Computed properties of Rb2CuAuI4Br2 (Fmmm)

Rb2CuAuI4Br2 was modelled from Cs2CuAuI6 (I4/mmm; itself a constructed crystal) by replacing Cs by Rb, then replacing 33.3% of the I by Br in an ordered pattern.

We optimised the atoms and lattice with plane-wave HSE06 in VASP, keeping the symmetry. For comparison we relaxed it with r2SCAN (VASP) and the machine-learned potential PET-OMat-S.

Computing times, on virtual CPUs of a shared Intel Xeon server
Method | k-points | One run
HSE06 (VASP) | 2×2×2 | not given
r2SCAN (VASP) | 4×4×4 | not given
TPSS (VASP) | 4×4×4 | not given
PBE0 (Quantum ESPRESSO) | 2×2×2 | 13 min on 16 CPUs
PET-OMat-S | n/a | under 1 s on 1 CPU
One run is the wall time to compute the 10-atom cell from scratch, at fixed geometry with those k-points, plus any analysis of its bands, orbitals and charges, which differs between methods. Semilocal runs correct the energies, forces and stresses of HSE06 (VASP) for a coarse k-mesh, and a single run's time leaves them out.

A machine-learned potential finds that this structure, once disturbed, distorts and gains at least 17 meV per atom. Spin-orbit coupling is left out of the properties listed below, though the crystal holds I. The formation energy's elemental references include the Br2 molecule and the I2 molecule. The HSE06 k-mesh is coarse, which can put its gap about 0.05 eV off.

Property | Method and value
Band gap (eV) | HSE06 gives 1.40, r2SCAN gives 0.60
Formation energy (eV/atom) | HSE06 gives −0.888, r2SCAN gives −0.988, PET-OMat-S gives −0.856
Volume per atom (Å³) | HSE06 gives 39.23, r2SCAN gives 37.25, PET-OMat-S gives 39.31
Harmonic-mean electron mass (m_e) | r2SCAN gives 0.314

PBE0 typically makes a semiconductor's gap 0.5 eV too wide. The hybrid PBE0 in the program Quantum ESPRESSO disagrees on the band gap, giving 2.06 eV. Local-orbital PBEsol in the program GPAW disagrees on the harmonic-mean electron mass, giving 0.448 m_e.

At 0 K, PET-OMat-S finds it unstable, with imaginary vibration at the zone centre (down to 26i cm⁻¹).

data_Rb2CuAuI4Br2
_symmetry_space_group_name_H-M 'Fmmm'
_symmetry_Int_Tables_number 69
_cell_length_a 11.141
_cell_length_b 11.611
_cell_length_c 12.131
_cell_angle_alpha 90
_cell_angle_beta 90
_cell_angle_gamma 90
loop_
_atom_site_label
_atom_site_fract_x
_atom_site_fract_y
_atom_site_fract_z
Cu1 0 0 0
I1 0 0 0.2029
Br1 0.2793 0 0
I2 0 0.2713 0
Rb1 0.25 0.25 0.25
Au1 0 0 0.5